Relaxed structures from a DFT study of the fcc Au(111) / hcp Ru(0001) junction

They can include metastable forms and reference structures, such as a clean host or a free molecule. Learned potentials proposed many of the starting structures, and made any amorphous part.

The stack (Au65Ru80), relaxed in r2SCAN under constraints:
145
Lattice="10.6663 0 0 -5.3331 9.2373 0 0 0 34" pbc="T T F"
Au 6.154 0.237 6.5
Au 3.282 0.947 6.5
Au 0.41 1.658 6.5
Au 8.205 2.369 6.5
Au 5.333 3.079 6.5
Au 2.461 3.79 6.5
Au -0.41 4.5 6.5
Au 7.384 5.211 6.5
Au 4.513 5.921 6.5
Au 1.641 6.632 6.5
Au -1.231 7.342 6.5
Au -4.102 8.053 6.5
Au 3.692 8.764 6.5
Au 1.641 0.474 8.831
Au 9.436 1.184 8.831
Au 6.564 1.895 8.831
Au 3.692 2.605 8.831
Au 0.82 3.316 8.831
Au -2.051 4.027 8.831
Au 5.743 4.737 8.831
Au 2.872 5.448 8.831
Au 0 6.158 8.831
Au -2.872 6.869 8.831
Au 4.923 7.579 8.831
Au 2.051 8.29 8.831
Au -0.82 9 8.831
Au 10.641 0.024 11.147
Au 2.079 2.139 11.145
Au -2.477 8.498 11.144
Au 7.768 0.72 11.153
Au 4.931 1.399 11.151
Au -0.811 2.862 11.15
Au 6.971 3.552 11.152
Au 4.121 4.28 11.154
Au 1.237 4.979 11.174
Au -1.643 5.659 11.15
Au 6.126 6.395 11.151
Au 3.269 7.109 11.174
Au 0.408 7.806 11.173
Au 3.307 0.855 13.447
Au 0.465 1.733 13.449
Au -4.204 8.061 13.449
Au 8.239 2.417 13.484
Au 5.351 3.012 13.482
Au 2.58 3.812 13.482
Au 7.312 5.218 13.483
Au 1.636 6.625 13.532
Au -1.274 7.221 13.476
Au 3.6 8.857 13.482
Au 6.092 0.208 13.559
Au -0.377 4.466 13.553
Au 4.513 5.975 13.564
Au 1.628 0.46 15.716
Au -0.945 1.778 15.907
Au 6.875 1.858 15.891
Au 4.062 2.033 15.907
Au -2.203 4.299 15.891
Au 5.55 4.452 15.892
Au 3.028 5.699 15.918
Au 0.124 5.865 15.916
Au -3.566 6.799 15.908
Au 1.716 8.294 15.918
Au 1.476 3.339 15.952
Au 4.541 8.127 15.954
Au -1.149 8.39 15.954
Ru 4.285 0.496 18.327
Ru 6.963 0.469 18.316
Ru 9.639 0.455 18.327
Ru 0.269 2.74 18.327
Ru 8.305 2.749 18.274
Ru 2.955 2.76 18.326
Ru 5.607 2.767 18.273
Ru -1.046 5.071 18.315
Ru 1.618 5.067 18.289
Ru 4.306 5.07 18.316
Ru 6.972 5.093 18.273
Ru -2.374 7.395 18.326
Ru 0.295 7.4 18.289
Ru 2.977 7.381 18.29
Ru 5.667 7.377 18.327
Ru 1.63 0.458 18.369
Ru 0.287 1.226 20.4
Ru 2.967 1.237 20.4
Ru 5.635 1.234 20.382
Ru 8.295 1.224 20.38
Ru -1.044 3.537 20.382
Ru 1.62 3.546 20.393
Ru 4.295 3.54 20.379
Ru 6.964 3.537 20.364
Ru -2.367 5.846 20.379
Ru 2.957 5.846 20.384
Ru 5.634 5.839 20.38
Ru 0.3 5.852 20.384
Ru -3.697 8.148 20.4
Ru 1.634 8.15 20.384
Ru 4.294 8.143 20.394
Ru -1.024 8.159 20.392
Ru 4.298 0.458 22.548
Ru 6.963 0.456 22.546
Ru 9.629 0.454 22.55
Ru 0.295 2.766 22.549
Ru 2.961 2.769 22.549
Ru 5.63 2.768 22.536
Ru 8.295 2.766 22.536
Ru -1.035 5.076 22.546
Ru 4.296 5.076 22.546
Ru 6.965 5.075 22.536
Ru -2.366 7.385 22.549
Ru 5.631 7.384 22.549
Ru 1.63 0.457 22.559
Ru 1.629 5.076 22.55
Ru 0.298 7.386 22.55
Ru 2.964 7.384 22.551
Ru 0.298 1.227 24.698
Ru 2.964 1.227 24.698
Ru 5.631 1.227 24.698
Ru 8.297 1.227 24.698
Ru -1.036 3.537 24.698
Ru 1.631 3.537 24.698
Ru 4.297 3.537 24.698
Ru 6.964 3.537 24.698
Ru -2.369 5.846 24.698
Ru 0.298 5.846 24.698
Ru 2.964 5.846 24.698
Ru 5.631 5.846 24.698
Ru -3.702 8.155 24.698
Ru -1.036 8.155 24.698
Ru 1.631 8.155 24.698
Ru 4.297 8.155 24.698
Ru 1.631 0.457 26.845
Ru 4.297 0.457 26.845
Ru 6.964 0.457 26.845
Ru 9.631 0.457 26.845
Ru 0.298 2.767 26.845
Ru 2.964 2.767 26.845
Ru 5.631 2.767 26.845
Ru 8.297 2.767 26.845
Ru -1.036 5.076 26.845
Ru 1.631 5.076 26.845
Ru 4.297 5.076 26.845
Ru 6.964 5.076 26.845
Ru -2.369 7.385 26.845
Ru 0.298 7.385 26.845
Ru 2.964 7.385 26.845
Ru 5.631 7.385 26.845

The stack (Au65Ru80), relaxed in r2SCAN under constraints:
145
Lattice="10.6663 0 0 -5.3331 9.2373 0 0 0 34" pbc="T T F"
Au 6.154 0.237 6.5
Au 3.282 0.947 6.5
Au 0.41 1.658 6.5
Au 8.205 2.369 6.5
Au 5.333 3.079 6.5
Au 2.461 3.79 6.5
Au -0.41 4.5 6.5
Au 7.384 5.211 6.5
Au 4.513 5.921 6.5
Au 1.641 6.632 6.5
Au -1.231 7.342 6.5
Au -4.102 8.053 6.5
Au 3.692 8.764 6.5
Au 1.641 0.474 8.831
Au 9.436 1.184 8.831
Au 6.564 1.895 8.831
Au 3.692 2.605 8.831
Au 0.82 3.316 8.831
Au -2.051 4.027 8.831
Au 5.743 4.737 8.831
Au 2.872 5.448 8.831
Au 0 6.158 8.831
Au -2.872 6.869 8.831
Au 4.923 7.579 8.831
Au 2.051 8.29 8.831
Au -0.82 9 8.831
Au 0.005 0.007 11.145
Au 4.085 4.27 11.148
Au -1.648 5.67 11.146
Au 6.149 6.392 11.145
Au 7.777 0.733 11.164
Au 4.903 1.401 11.169
Au 2.059 2.13 11.167
Au -0.833 2.833 11.165
Au 6.952 3.524 11.154
Au 1.219 4.983 11.165
Au 3.264 7.129 11.152
Au 0.431 7.817 11.165
Au -2.437 8.53 11.154
Au 6.14 0.237 13.546
Au 0.437 1.642 13.496
Au 5.217 3.039 13.492
Au 2.433 3.827 13.497
Au -0.451 4.467 13.5
Au 7.325 5.145 13.461
Au 4.477 5.986 13.463
Au -1.162 7.273 13.48
Au -4.047 8.037 13.456
Au 3.689 8.861 13.482
Au 3.243 0.897 13.584
Au 8.174 2.404 13.574
Au 1.675 6.629 13.569
Au 6.163 6.395 15.748
Au 0.718 0.058 15.934
Au 7.662 0.996 15.942
Au 4.755 1.141 15.944
Au 2.247 2.413 15.926
Au -0.666 2.544 15.925
Au 3.716 4.836 15.934
Au 0.903 4.995 15.923
Au -1.943 5.054 15.934
Au 0.758 7.796 15.945
Au 6.293 3.512 15.98
Au 3.623 7.717 15.981
Au -2.07 7.941 15.984
Ru 0.822 1.758 18.303
Ru 3.487 1.781 18.346
Ru 6.172 1.784 18.318
Ru 8.838 1.78 18.345
Ru -0.513 4.103 18.304
Ru 2.185 4.087 18.303
Ru 0.83 6.384 18.346
Ru -0.516 8.707 18.319
Ru 2.165 8.691 18.318
Ru 4.835 4.094 18.354
Ru 7.52 4.11 18.354
Ru -1.846 6.394 18.355
Ru 3.507 6.36 18.354
Ru 6.163 6.394 18.399
Ru -3.205 8.711 18.355
Ru 4.836 8.695 18.353
Ru -0.507 1.006 20.408
Ru 2.159 1.012 20.408
Ru 4.836 1.005 20.412
Ru 7.492 1 20.411
Ru -1.831 3.315 20.41
Ru 0.829 3.316 20.392
Ru 3.496 3.313 20.407
Ru 6.171 3.306 20.42
Ru -3.161 5.625 20.428
Ru -0.503 5.627 20.408
Ru 2.158 5.618 20.41
Ru 4.825 5.616 20.427
Ru -4.51 7.941 20.428
Ru -1.834 7.945 20.421
Ru 0.825 7.939 20.412
Ru 3.485 7.931 20.419
Ru 0.828 1.777 22.563
Ru 3.497 1.776 22.573
Ru 6.163 1.776 22.577
Ru 8.827 1.775 22.573
Ru -0.503 4.086 22.563
Ru 2.162 4.084 22.563
Ru 4.831 4.083 22.576
Ru 7.497 4.086 22.576
Ru -1.837 6.398 22.577
Ru 0.829 6.396 22.573
Ru 3.495 6.394 22.575
Ru 6.162 6.395 22.586
Ru -3.172 8.705 22.576
Ru -0.505 8.705 22.578
Ru 2.162 8.704 22.577
Ru 4.826 8.704 22.576
Ru -0.505 1.006 24.725
Ru 2.162 1.006 24.725
Ru 4.828 1.006 24.725
Ru 7.495 1.006 24.725
Ru -1.838 3.315 24.725
Ru 0.828 3.315 24.725
Ru 3.495 3.315 24.725
Ru 6.161 3.315 24.725
Ru -3.172 5.625 24.725
Ru -0.505 5.625 24.725
Ru 2.162 5.625 24.725
Ru 4.828 5.625 24.725
Ru -4.505 7.934 24.725
Ru -1.838 7.934 24.725
Ru 0.828 7.934 24.725
Ru 3.495 7.934 24.725
Ru 0.828 1.776 26.872
Ru 3.495 1.776 26.872
Ru 6.161 1.776 26.872
Ru 8.828 1.776 26.872
Ru -0.505 4.085 26.872
Ru 2.162 4.085 26.872
Ru 4.828 4.085 26.872
Ru 7.495 4.085 26.872
Ru -1.838 6.394 26.872
Ru 0.828 6.394 26.872
Ru 3.495 6.394 26.872
Ru 6.161 6.394 26.872
Ru -3.172 8.704 26.872
Ru -0.505 8.704 26.872
Ru 2.162 8.704 26.872
Ru 4.828 8.704 26.872

The stack (Au64Ru80), relaxed in r2SCAN under constraints:
144
Lattice="10.6663 0 0 -5.3331 9.2373 0 0 0 34" pbc="T T F"
Au 6.154 0.237 6.5
Au 3.282 0.947 6.5
Au 0.41 1.658 6.5
Au 8.205 2.369 6.5
Au 5.333 3.079 6.5
Au 2.461 3.79 6.5
Au -0.41 4.5 6.5
Au 7.384 5.211 6.5
Au 4.513 5.921 6.5
Au 1.641 6.632 6.5
Au -1.231 7.342 6.5
Au -4.102 8.053 6.5
Au 3.692 8.764 6.5
Au 1.641 0.474 8.831
Au 9.436 1.184 8.831
Au 6.564 1.895 8.831
Au 3.692 2.605 8.831
Au 0.82 3.316 8.831
Au -2.051 4.027 8.831
Au 5.743 4.737 8.831
Au 2.872 5.448 8.831
Au 0 6.158 8.831
Au -2.872 6.869 8.831
Au 4.923 7.579 8.831
Au 2.051 8.29 8.831
Au -0.82 9 8.831
Au 10.662 0.001 11.141
Au 7.827 0.741 11.149
Au 2.053 2.088 11.146
Au 6.107 6.411 11.148
Au 3.261 7.069 11.149
Au -2.427 8.529 11.149
Au 4.947 1.416 11.165
Au -0.847 2.876 11.152
Au 6.961 3.579 11.166
Au 4.079 4.243 11.165
Au 1.192 4.944 11.171
Au -1.662 5.725 11.173
Au 0.449 7.809 11.171
Au 6.328 0.26 13.477
Au 3.358 0.883 13.533
Au 0.301 1.672 13.455
Au 8.209 2.481 13.542
Au 5.322 3.075 13.499
Au 2.38 3.622 13.471
Au -0.542 4.601 13.547
Au 7.261 5.355 13.478
Au 4.398 5.873 13.538
Au 1.603 6.475 13.539
Au -1.093 7.399 13.54
Au -4.046 8.129 13.455
Au 3.719 8.665 13.451
Au 1.502 0.735 15.832
Au 9.246 0.923 15.832
Au 5.215 7.541 15.831
Au 6.702 2.127 15.865
Au 3.8 2.343 15.865
Au 0.158 3.262 15.861
Au -2.359 4.595 15.882
Au 5.43 4.742 15.867
Au 2.477 4.903 15.881
Au -2.59 7.432 15.861
Au 2.396 7.742 15.859
Au -0.188 8.95 15.88
Ru -0.002 1.542 18.21
Ru 2.643 1.523 18.249
Ru 5.305 1.512 18.219
Ru 7.996 1.52 18.249
Ru 6.676 3.832 18.218
Ru 3.983 3.857 18.219
Ru -0.013 6.146 18.222
Ru -4.006 8.436 18.211
Ru 3.966 8.457 18.21
Ru -1.308 3.826 18.252
Ru 1.328 3.852 18.252
Ru -2.671 6.132 18.254
Ru 2.644 6.185 18.252
Ru 5.321 6.158 18.25
Ru -1.374 8.428 18.252
Ru 1.304 8.454 18.252
Ru 1.323 2.298 20.313
Ru 3.99 2.304 20.313
Ru 6.645 2.296 20.312
Ru 9.327 2.289 20.314
Ru -0.004 4.607 20.306
Ru 2.666 4.614 20.321
Ru 5.327 4.6 20.313
Ru 7.988 4.592 20.323
Ru -1.349 6.909 20.306
Ru 1.316 6.921 20.305
Ru 3.991 6.924 20.315
Ru 6.655 6.912 20.314
Ru -2.688 9.224 20.316
Ru -0.025 9.232 20.321
Ru 2.652 9.226 20.311
Ru 5.321 9.225 20.292
Ru -0.011 1.526 22.464
Ru 2.656 1.528 22.472
Ru 5.319 1.526 22.476
Ru 7.985 1.527 22.471
Ru -1.342 3.835 22.473
Ru 1.322 3.838 22.472
Ru 3.988 3.837 22.476
Ru 6.655 3.834 22.477
Ru -2.677 6.143 22.473
Ru -0.013 6.145 22.479
Ru 2.652 6.148 22.472
Ru 5.32 6.142 22.472
Ru -4.014 8.453 22.465
Ru -1.348 8.451 22.473
Ru 1.318 8.454 22.472
Ru 3.987 8.456 22.464
Ru 1.321 2.297 24.622
Ru 3.988 2.297 24.622
Ru 6.654 2.297 24.622
Ru 9.321 2.297 24.622
Ru -0.012 4.606 24.622
Ru 2.655 4.606 24.622
Ru 5.321 4.606 24.622
Ru 7.988 4.606 24.622
Ru -1.345 6.915 24.622
Ru 1.321 6.915 24.622
Ru 3.988 6.915 24.622
Ru 6.654 6.915 24.622
Ru -2.679 9.225 24.622
Ru -0.012 9.225 24.622
Ru 2.655 9.225 24.622
Ru 5.321 9.225 24.622
Ru -0.012 1.527 26.77
Ru 2.655 1.527 26.77
Ru 5.321 1.527 26.77
Ru 7.988 1.527 26.77
Ru -1.345 3.836 26.77
Ru 1.321 3.836 26.77
Ru 3.988 3.836 26.77
Ru 6.654 3.836 26.77
Ru -2.679 6.145 26.77
Ru -0.012 6.145 26.77
Ru 2.655 6.145 26.77
Ru 5.321 6.145 26.77
Ru -4.012 8.455 26.77
Ru -1.345 8.455 26.77
Ru 1.321 8.455 26.77
Ru 3.988 8.455 26.77

The stack (Au64Ru80), relaxed in r2SCAN under constraints:
144
Lattice="10.6663 0 0 -5.3331 9.2373 0 0 0 34" pbc="T T F"
Au 6.154 0.237 6.5
Au 3.282 0.947 6.5
Au 0.41 1.658 6.5
Au 8.205 2.369 6.5
Au 5.333 3.079 6.5
Au 2.461 3.79 6.5
Au -0.41 4.5 6.5
Au 7.384 5.211 6.5
Au 4.513 5.921 6.5
Au 1.641 6.632 6.5
Au -1.231 7.342 6.5
Au -4.102 8.053 6.5
Au 3.692 8.764 6.5
Au 1.641 0.474 8.831
Au 9.436 1.184 8.831
Au 6.564 1.895 8.831
Au 3.692 2.605 8.831
Au 0.82 3.316 8.831
Au -2.051 4.027 8.831
Au 5.743 4.737 8.831
Au 2.872 5.448 8.831
Au 0 6.158 8.831
Au -2.872 6.869 8.831
Au 4.923 7.579 8.831
Au 2.051 8.29 8.831
Au -0.82 9 8.831
Au 0.013 0.012 11.132
Au 6.119 6.397 11.132
Au 3.268 7.077 11.123
Au 0.42 7.825 11.141
Au -2.452 8.523 11.144
Au 7.824 0.751 11.154
Au 4.93 1.416 11.159
Au 2.066 2.136 11.177
Au -0.848 2.877 11.177
Au 6.954 3.556 11.175
Au 4.062 4.246 11.175
Au 1.194 4.922 11.18
Au -1.645 5.694 11.18
Au 0.366 1.656 13.438
Au 1.606 6.565 13.429
Au 3.717 8.671 13.416
Au 6.28 0.254 13.472
Au 3.295 0.882 13.51
Au 5.263 3.048 13.493
Au 7.267 5.296 13.457
Au 4.411 5.865 13.513
Au -1.152 7.38 13.511
Au -4.081 8.063 13.464
Au 8.221 2.444 13.578
Au -0.509 4.59 13.631
Au 2.383 3.746 13.654
Au 1.462 0.542 15.829
Au 6.58 2.009 15.833
Au 5.172 7.385 15.84
Au -0.296 8.863 15.846
Au 9.127 0.74 15.855
Au 3.599 2.332 15.854
Au -0.042 2.954 15.894
Au -2.498 4.423 15.866
Au 5.228 4.603 15.866
Au 1.308 5.235 15.89
Au -2.626 7.243 15.86
Au 2.368 7.69 15.853
Ru 5.203 1.342 18.187
Ru -0.103 1.353 18.223
Ru 2.558 1.368 18.241
Ru 7.867 1.364 18.238
Ru 1.242 3.676 18.232
Ru 3.885 3.684 18.222
Ru 6.568 3.666 18.193
Ru -2.769 5.939 18.245
Ru -0.123 5.975 18.219
Ru 2.557 5.981 18.223
Ru 5.208 5.968 18.247
Ru -4.111 8.271 18.215
Ru -1.455 8.268 18.236
Ru 1.183 8.292 18.235
Ru 3.875 8.289 18.217
Ru -1.444 3.665 18.253
Ru 1.215 0.576 20.314
Ru 3.879 0.584 20.3
Ru 6.54 0.591 20.291
Ru 9.219 0.585 20.307
Ru -0.101 2.886 20.314
Ru 2.555 2.896 20.309
Ru 5.213 2.896 20.28
Ru 7.879 2.891 20.299
Ru -1.451 5.2 20.301
Ru 1.221 5.208 20.288
Ru 3.883 5.212 20.312
Ru 6.546 5.198 20.305
Ru -2.796 7.508 20.318
Ru -0.129 7.515 20.295
Ru 2.55 7.518 20.302
Ru 5.213 7.522 20.316
Ru -0.118 1.356 22.466
Ru 2.549 1.356 22.465
Ru 5.215 1.355 22.453
Ru 7.882 1.354 22.464
Ru -1.449 3.664 22.463
Ru 1.217 3.67 22.465
Ru 3.884 3.666 22.46
Ru 6.549 3.663 22.454
Ru -2.783 5.971 22.464
Ru -0.116 5.974 22.468
Ru 2.545 5.976 22.464
Ru 5.214 5.975 22.466
Ru -4.118 8.283 22.469
Ru -1.451 8.281 22.461
Ru 1.213 8.284 22.462
Ru 3.878 8.285 22.464
Ru 1.215 0.585 24.614
Ru 3.881 0.585 24.614
Ru 6.548 0.585 24.614
Ru 9.214 0.585 24.614
Ru -0.119 2.895 24.614
Ru 2.548 2.895 24.614
Ru 5.215 2.895 24.614
Ru 7.881 2.895 24.614
Ru -1.452 5.204 24.614
Ru 1.215 5.204 24.614
Ru 3.881 5.204 24.614
Ru 6.548 5.204 24.614
Ru -2.785 7.513 24.614
Ru -0.119 7.513 24.614
Ru 2.548 7.513 24.614
Ru 5.215 7.513 24.614
Ru -0.119 1.355 26.761
Ru 2.548 1.355 26.761
Ru 5.215 1.355 26.761
Ru 7.881 1.355 26.761
Ru -1.452 3.664 26.761
Ru 1.215 3.664 26.761
Ru 3.881 3.664 26.761
Ru 6.548 3.664 26.761
Ru -2.785 5.974 26.761
Ru -0.119 5.974 26.761
Ru 2.548 5.974 26.761
Ru 5.215 5.974 26.761
Ru -4.118 8.283 26.761
Ru -1.452 8.283 26.761
Ru 1.215 8.283 26.761
Ru 3.881 8.283 26.761

The stack (Au64Ru80), relaxed in r2SCAN under constraints:
144
Lattice="10.6663 0 0 -5.3331 9.2373 0 0 0 34" pbc="T T F"
Au 6.154 0.237 6.5
Au 3.282 0.947 6.5
Au 0.41 1.658 6.5
Au 8.205 2.369 6.5
Au 5.333 3.079 6.5
Au 2.461 3.79 6.5
Au -0.41 4.5 6.5
Au 7.384 5.211 6.5
Au 4.513 5.921 6.5
Au 1.641 6.632 6.5
Au -1.231 7.342 6.5
Au -4.102 8.053 6.5
Au 3.692 8.764 6.5
Au 1.641 0.474 8.831
Au 9.436 1.184 8.831
Au 6.564 1.895 8.831
Au 3.692 2.605 8.831
Au 0.82 3.316 8.831
Au -2.051 4.027 8.831
Au 5.743 4.737 8.831
Au 2.872 5.448 8.831
Au 0 6.158 8.831
Au -2.872 6.869 8.831
Au 4.923 7.579 8.831
Au 2.051 8.29 8.831
Au -0.82 9 8.831
Au 4.934 1.398 11.147
Au 2.017 2.131 11.147
Au 4.087 4.228 11.148
Au 1.204 4.989 11.13
Au -1.67 5.698 11.149
Au 6.167 6.37 11.143
Au 0.425 7.841 11.138
Au -2.467 8.534 11.143
Au 10.658 0.01 11.185
Au 7.823 0.69 11.198
Au -0.84 2.84 11.165
Au 6.975 3.531 11.179
Au 3.328 7.131 11.154
Au 2.342 3.823 13.45
Au 4.547 5.841 13.43
Au 1.708 6.702 13.409
Au 3.221 0.972 13.457
Au 0.404 1.702 13.546
Au 8.223 2.33 13.527
Au 5.299 2.947 13.487
Au -0.516 4.592 13.463
Au -1.163 7.4 13.47
Au -4.066 8.003 13.458
Au 6.234 0.189 13.559
Au 7.322 5.187 13.555
Au 3.77 8.718 13.697
Au 2.908 5.558 15.694
Au 4.436 0.094 15.845
Au 1.531 0.255 15.846
Au -2.525 6.874 15.844
Au 9.592 1.285 15.884
Au 6.795 1.605 15.896
Au 3.107 2.6 15.86
Au 0.52 3.914 15.903
Au -2.29 4.051 15.873
Au 5.503 4.254 15.892
Au 0.457 6.907 15.883
Au 5.201 7.189 15.85
Ru 2.958 0.917 18.219
Ru -1.028 3.194 18.225
Ru 6.943 3.219 18.227
Ru -3.737 7.825 18.215
Ru -1.042 7.803 18.212
Ru 0.286 0.889 18.261
Ru 5.607 0.89 18.26
Ru 8.264 0.887 18.255
Ru 1.657 3.198 18.269
Ru 4.284 3.221 18.267
Ru -2.383 5.524 18.256
Ru 0.296 5.517 18.259
Ru 2.954 5.527 18.315
Ru 5.603 5.567 18.263
Ru 1.616 7.815 18.251
Ru 4.264 7.83 18.282
Ru 1.622 1.664 20.327
Ru 4.284 1.67 20.327
Ru 6.948 1.676 20.335
Ru 9.61 1.67 20.331
Ru 0.282 3.966 20.333
Ru 2.958 3.972 20.345
Ru 5.63 3.986 20.334
Ru 8.288 3.969 20.323
Ru -1.049 6.282 20.316
Ru 1.608 6.294 20.331
Ru 4.287 6.302 20.344
Ru 6.956 6.294 20.321
Ru -2.383 8.595 20.304
Ru 0.281 8.595 20.314
Ru 2.939 8.61 20.345
Ru 5.614 8.603 20.326
Ru 0.283 0.9 22.488
Ru 2.952 0.897 22.479
Ru 5.616 0.898 22.486
Ru 8.282 0.9 22.496
Ru -1.049 3.21 22.494
Ru 1.618 3.208 22.491
Ru 4.287 3.21 22.491
Ru 6.951 3.212 22.494
Ru -2.382 5.516 22.487
Ru 0.283 5.515 22.491
Ru 2.949 5.519 22.498
Ru 5.619 5.519 22.492
Ru -3.715 7.828 22.478
Ru -1.052 7.826 22.477
Ru 1.614 7.826 22.492
Ru 4.281 7.83 22.494
Ru 1.617 1.67 24.64
Ru 4.284 1.67 24.64
Ru 6.951 1.67 24.64
Ru 9.617 1.67 24.64
Ru 0.284 3.979 24.64
Ru 2.951 3.979 24.64
Ru 5.617 3.979 24.64
Ru 8.284 3.979 24.64
Ru -1.049 6.288 24.64
Ru 1.618 6.288 24.64
Ru 4.284 6.288 24.64
Ru 6.951 6.288 24.64
Ru -2.382 8.598 24.64
Ru 0.284 8.598 24.64
Ru 2.951 8.598 24.64
Ru 5.617 8.598 24.64
Ru 0.284 0.9 26.787
Ru 2.951 0.9 26.787
Ru 5.617 0.9 26.787
Ru 8.284 0.9 26.787
Ru -1.049 3.209 26.787
Ru 1.618 3.209 26.787
Ru 4.284 3.209 26.787
Ru 6.951 3.209 26.787
Ru -2.382 5.519 26.787
Ru 0.284 5.519 26.787
Ru 2.951 5.519 26.787
Ru 5.617 5.519 26.787
Ru -3.716 7.828 26.787
Ru -1.049 7.828 26.787
Ru 1.617 7.828 26.787
Ru 4.284 7.828 26.787

The stack (Au64Ru80), relaxed in r2SCAN under constraints:
144
Lattice="10.6663 0 0 -5.3331 9.2373 0 0 0 34" pbc="T T F"
Au 6.154 0.237 6.5
Au 3.282 0.947 6.5
Au 0.41 1.658 6.5
Au 8.205 2.369 6.5
Au 5.333 3.079 6.5
Au 2.461 3.79 6.5
Au -0.41 4.5 6.5
Au 7.384 5.211 6.5
Au 4.513 5.921 6.5
Au 1.641 6.632 6.5
Au -1.231 7.342 6.5
Au -4.102 8.053 6.5
Au 3.692 8.764 6.5
Au 1.641 0.474 8.831
Au 9.436 1.184 8.831
Au 6.564 1.895 8.831
Au 3.692 2.605 8.831
Au 0.82 3.316 8.831
Au -2.051 4.027 8.831
Au 5.743 4.737 8.831
Au 2.872 5.448 8.831
Au 0 6.158 8.831
Au -2.872 6.869 8.831
Au 4.923 7.579 8.831
Au 2.051 8.29 8.831
Au -0.82 9 8.831
Au 4.912 1.407 11.144
Au 6.979 3.536 11.149
Au 4.105 4.271 11.148
Au 6.172 6.423 11.129
Au 0.403 7.779 11.135
Au -2.47 8.526 11.145
Au -0.003 0.024 11.176
Au 7.804 0.713 11.168
Au 2.018 2.155 11.164
Au -0.857 2.864 11.179
Au 1.221 4.967 11.164
Au -1.639 5.669 11.163
Au 3.272 7.121 11.158
Au 6.131 0.099 13.432
Au 3.217 0.94 13.441
Au 5.363 3.038 13.445
Au 4.619 5.972 13.434
Au 0.304 1.786 13.51
Au 2.502 3.854 13.489
Au 7.387 5.153 13.473
Au 1.655 6.567 13.518
Au -1.279 7.314 13.49
Au -4.065 8.103 13.525
Au 3.707 8.769 13.519
Au 8.123 2.376 13.615
Au -0.468 4.522 13.596
Au 3.779 2.53 15.694
Au 1.38 0.909 15.881
Au 6.399 1.222 15.892
Au 9.24 1.238 15.877
Au 1.012 3.777 15.9
Au 6.417 4.045 15.91
Au 3.613 5.333 15.89
Au -0.091 6.306 15.877
Au -2.912 6.486 15.886
Au 5.175 7.718 15.857
Au 2.299 7.908 15.867
Au -1.364 8.873 15.887
Ru 7.81 0.229 18.221
Ru 10.494 0.206 18.216
Ru 7.812 4.828 18.244
Ru -1.51 7.139 18.238
Ru 3.798 7.116 18.223
Ru 2.492 0.215 18.28
Ru 5.168 0.236 18.281
Ru 1.152 2.483 18.278
Ru 3.814 2.517 18.328
Ru 6.476 2.525 18.283
Ru 9.148 2.532 18.264
Ru -0.192 4.81 18.256
Ru 2.468 4.805 18.277
Ru 5.118 4.825 18.258
Ru 1.149 7.139 18.263
Ru 6.468 7.144 18.262
Ru -0.195 1.744 20.324
Ru 7.818 1.753 20.329
Ru -1.526 4.066 20.343
Ru 3.807 4.067 20.345
Ru 6.485 4.071 20.347
Ru -2.847 6.366 20.336
Ru -0.195 6.361 20.343
Ru 2.471 6.364 20.328
Ru 5.141 6.368 20.32
Ru -4.189 8.672 20.327
Ru 1.155 8.675 20.329
Ru 3.812 8.673 20.309
Ru 2.476 1.736 20.355
Ru 5.157 1.748 20.357
Ru 1.129 4.05 20.351
Ru -1.51 8.666 20.352
Ru 2.48 0.206 22.5
Ru 5.148 0.208 22.501
Ru 7.814 0.208 22.487
Ru 10.479 0.206 22.485
Ru 1.144 2.514 22.498
Ru 3.812 2.519 22.509
Ru 6.481 2.521 22.498
Ru 9.146 2.519 22.499
Ru -0.189 4.827 22.504
Ru 2.477 4.827 22.5
Ru 5.144 4.829 22.5
Ru 7.81 4.829 22.503
Ru -1.521 7.136 22.499
Ru 1.146 7.137 22.497
Ru 3.811 7.136 22.484
Ru 6.477 7.137 22.496
Ru -0.188 1.747 24.649
Ru 2.478 1.747 24.649
Ru 5.145 1.747 24.649
Ru 7.811 1.747 24.649
Ru -1.522 4.057 24.649
Ru 1.145 4.057 24.649
Ru 3.812 4.057 24.649
Ru 6.478 4.057 24.649
Ru -2.855 6.366 24.649
Ru -0.188 6.366 24.649
Ru 2.478 6.366 24.649
Ru 5.145 6.366 24.649
Ru -4.188 8.675 24.649
Ru -1.522 8.675 24.649
Ru 1.145 8.675 24.649
Ru 3.812 8.675 24.649
Ru 2.478 0.208 26.796
Ru 5.145 0.208 26.796
Ru 7.811 0.208 26.796
Ru 10.478 0.208 26.796
Ru 1.145 2.517 26.796
Ru 3.812 2.517 26.796
Ru 6.478 2.517 26.796
Ru 9.145 2.517 26.796
Ru -0.188 4.826 26.796
Ru 2.478 4.826 26.796
Ru 5.145 4.826 26.796
Ru 7.811 4.826 26.796
Ru -1.522 7.136 26.796
Ru 1.145 7.136 26.796
Ru 3.812 7.136 26.796
Ru 6.478 7.136 26.796
